Relaxed structures: Pnnm CaCl2(010) on P42/ncm AuI(001)

3 cells of CaCl2(010) on 4 of AuI(001), with [100] along [110]; the film is strained by −2.5% and −2.6% in the plane and +3.2% along its normal. The learned potential PET-MAD placed the film on the substrate, for up to three pairs of terminations. DFT then relaxed up to 6 Å on each side of the interface, with the rest of the substrate held and the rest of the film rigid, and the same atoms of each slab alone.

The interface (24 Au, 18 Ca, 36 Cl and 24 I atoms), relaxed in r2SCAN+rVV10:
102
Lattice="4.2777 4.2777 0 -8.5554 8.5554 0 0 0 53.76" pbc="T T F"
I 0 2.143 6.629
I -4.277 6.42 6.629
I 0 6.42 6.629
I -4.277 10.698 6.629
Au 1.066 1.072 8.793
Au -1.066 3.21 8.795
Au -3.212 5.349 8.793
Au 1.066 5.349 8.793
Au -5.343 7.488 8.795
Au -1.066 7.488 8.795
Au -3.211 9.627 8.793
Au -5.343 11.765 8.795
I -2.139 4.278 10.954
I 2.139 4.278 10.954
I -6.417 8.555 10.954
I -2.139 8.555 10.954
I 0 2.139 13.662
I -4.278 6.416 13.662
I 0 6.417 13.662
I -4.278 10.694 13.662
Au -1.069 1.069 15.808
Au -3.208 3.208 15.808
Au 1.069 3.208 15.808
Au -5.347 5.347 15.808
Au -1.069 5.347 15.808
Au -7.486 7.486 15.808
Au -3.208 7.486 15.808
Au -5.347 9.625 15.808
I -2.139 4.278 17.954
I 2.139 4.278 17.954
I -6.417 8.555 17.954
I -2.139 8.555 17.954
I 0.003 2.123 20.588
I -4.282 6.402 20.654
I -0.024 6.419 20.735
I -4.262 10.654 20.735
Au -1.06 3.167 22.75
Au 1.045 1.06 22.753
Au 3.19 3.206 22.843
Au -3.223 5.323 22.801
Au 1.083 5.315 22.842
Au -5.357 7.454 22.805
Au -1.092 7.484 22.889
Au -3.197 9.586 22.89
I -2.095 4.234 24.903
I -6.447 8.58 24.909
I 2.127 4.251 25.015
I -2.179 8.499 25.074
Cl 0.279 2.38 27.925
Cl -2.42 5.415 28.216
Cl -5.243 8.234 28.212
Ca -1.891 3.052 29.262
Ca -4.748 5.909 29.323
Ca -7.604 8.764 29.261
Cl 2.643 4.743 30.199
Cl -0.185 7.6 30.216
Cl -3.056 10.47 30.215
Cl -0.859 4.068 31.537
Cl -6.586 9.795 31.536
Cl -3.731 6.923 31.592
Ca 1.644 3.742 32.533
Ca -1.212 6.583 32.527
Ca -4.071 9.442 32.527
Cl 1.229 6.179 33.637
Cl -1.623 9.031 33.637
Cl -4.475 11.883 33.637
Cl 0.517 2.615 34.751
Cl -2.335 5.467 34.751
Cl -5.187 8.318 34.751
Ca -1.924 3.027 35.863
Ca -4.776 5.878 35.863
Ca -7.627 8.73 35.863
Cl 2.763 4.862 36.973
Cl -0.089 7.714 36.973
Cl -2.941 10.566 36.973
Cl -0.803 4.149 38.091
Cl -3.655 7.001 38.091
Cl -6.507 9.853 38.091
Ca 1.64 3.74 39.201
Ca -1.212 6.592 39.201
Ca -4.064 9.444 39.201
Cl 1.229 6.179 40.314
Cl -1.623 9.031 40.314
Cl -4.475 11.883 40.314
Cl 0.517 2.615 41.427
Cl -2.335 5.467 41.427
Cl -5.187 8.318 41.427
Ca -1.926 3.024 42.53
Ca -4.778 5.875 42.53
Ca -7.63 8.727 42.53
Cl 2.694 4.791 43.524
Cl -0.158 7.643 43.524
Cl -3.01 10.495 43.524
Cl -0.917 4.033 44.85
Cl -3.769 6.885 44.85
Cl -6.62 9.737 44.85
Ca 1.665 3.765 45.802
Ca -1.187 6.617 45.802
Ca -4.039 9.469 45.802
Cl 0.982 5.934 47.131
Cl -1.869 8.786 47.131
Cl -4.721 11.638 47.131

The strained slab of Pnnm CaCl2(010) alone (18 Ca and 36 Cl atoms), relaxed in r2SCAN+rVV10:
54
Lattice="4.2777 4.2777 0 -8.5554 8.5554 0 0 0 33.6" pbc="T T F"
Cl 0.284 2.381 7.205
Cl -2.559 5.241 7.209
Cl -5.418 8.091 7.202
Ca -1.891 3.06 8.527
Ca -4.738 5.919 8.527
Ca -7.592 8.764 8.525
Cl 2.659 4.753 9.476
Cl -0.195 7.61 9.475
Cl -3.046 10.458 9.476
Cl -0.859 4.088 10.803
Cl -3.712 6.94 10.807
Cl -6.561 9.793 10.8
Ca 1.648 3.745 11.799
Ca -1.203 6.597 11.798
Ca -4.055 9.45 11.799
Cl 1.24 6.188 12.904
Cl -1.612 9.04 12.904
Cl -4.464 11.892 12.904
Cl 0.528 2.624 14.018
Cl -2.324 5.476 14.018
Cl -5.176 8.327 14.018
Ca -1.913 3.036 15.13
Ca -4.764 5.887 15.13
Ca -7.616 8.739 15.13
Cl 2.774 4.871 16.24
Cl -0.078 7.723 16.24
Cl -2.93 10.575 16.24
Cl -0.792 4.158 17.358
Cl -3.644 7.01 17.358
Cl -6.495 9.862 17.358
Ca 1.651 3.749 18.468
Ca -1.201 6.601 18.468
Ca -4.053 9.453 18.468
Cl 1.24 6.188 19.581
Cl -1.612 9.04 19.581
Cl -4.464 11.892 19.581
Cl 0.528 2.624 20.694
Cl -2.324 5.476 20.694
Cl -5.176 8.327 20.694
Ca -1.915 3.033 21.797
Ca -4.767 5.884 21.797
Ca -7.619 8.736 21.797
Cl 2.705 4.8 22.791
Cl -0.147 7.652 22.791
Cl -2.999 10.504 22.791
Cl -0.906 4.042 24.117
Cl -3.758 6.894 24.117
Cl -6.609 9.746 24.117
Ca 1.676 3.774 25.069
Ca -1.176 6.626 25.069
Ca -4.028 9.478 25.069
Cl 0.994 5.943 26.398
Cl -1.858 8.795 26.398
Cl -4.71 11.647 26.398
